Relaxed structures from a DFT study of a free-standing (100) film of 2 cation layers cut from cubic (fluorite, Fm-3m) CeO2; bare

They can include metastable forms, forms that only their symmetry keeps from distorting, and reference structures, such as a clean host or a free molecule. Many lattices were held, and may come from another functional. Learned potentials proposed many of the starting structures, and made any amorphous part.

A bulk crystal (CeO2), relaxed in r2SCAN+rVV10 with the lattice free:
{"group": "Fm-3m", "cell": {"a": 5.427}, "sites": [["Ce", "4a", 0, 0, 0], ["O", "8c", 0.25, 0.25, 0.25]]}

A film (4 Ce and 8 O atoms), relaxed in r2SCAN+rVV10:
12
Lattice="5.4268 0 0 0 5.4268 0 0 0 18.5" pbc="T T F"
O 3.473 0.79 7.018
O 4.653 3.503 7.018
Ce 2.966 2.646 7.966
Ce 5.16 5.36 7.966
O 1.349 1.404 8.967
O 1.351 4.118 8.967
O 4.062 1.404 9.533
O 4.064 4.118 9.533
Ce 0.253 2.646 10.534
Ce 2.447 5.36 10.534
O 0.76 0.79 11.482
O 1.94 3.503 11.482

A film (4 Ce and 8 O atoms), relaxed in r2SCAN+rVV10:
12
Lattice="5.4268 0 0 0 5.4268 0 0 0 18.7" pbc="T T F"
O 1.632 1.083 6.989
O 4.345 3.797 6.989
Ce 2.989 2.44 7.961
Ce 0.275 5.154 7.961
O 4.345 1.084 8.986
O 1.632 3.797 8.986
O 1.633 1.084 9.714
O 4.346 3.798 9.714
Ce 0.277 2.442 10.739
Ce 2.99 5.155 10.739
O 4.346 1.084 11.711
O 1.633 3.798 11.711

A film (4 Ce and 8 O atoms), relaxed in r2SCAN+rVV10 with its symmetry held:
12
Lattice="5.4268 0 0 0 5.4268 0 0 0 19" pbc="T T F"
O 4.07 4.07 7.024
O 1.357 4.07 7.069
Ce 2.695 2.919 8.166
Ce 0.018 5.222 8.166
O 4.07 1.357 9.205
O 1.357 1.357 9.5
O 4.07 4.07 9.5
O 1.357 4.07 9.795
Ce 2.919 0.018 10.834
Ce 5.222 2.695 10.834
O 4.07 1.357 11.931
O 4.07 4.07 11.976

A film (4 Ce and 8 O atoms), relaxed in r2SCAN+rVV10:
12
Lattice="5.4268 0 0 0 5.4268 0 0 0 18.6" pbc="T T F"
O 4.519 3.301 6.98
O 1.834 4.546 7.038
Ce 2.709 2.754 7.911
Ce 0.048 5.063 8.004
O 4.054 1.232 9.067
O 1.329 1.174 9.233
O 3.865 3.983 9.299
O 1.189 3.877 9.554
Ce 2.785 0.059 10.558
Ce 5.07 2.726 10.722
O 3.261 1.878 11.537
O 4.575 4.551 11.62
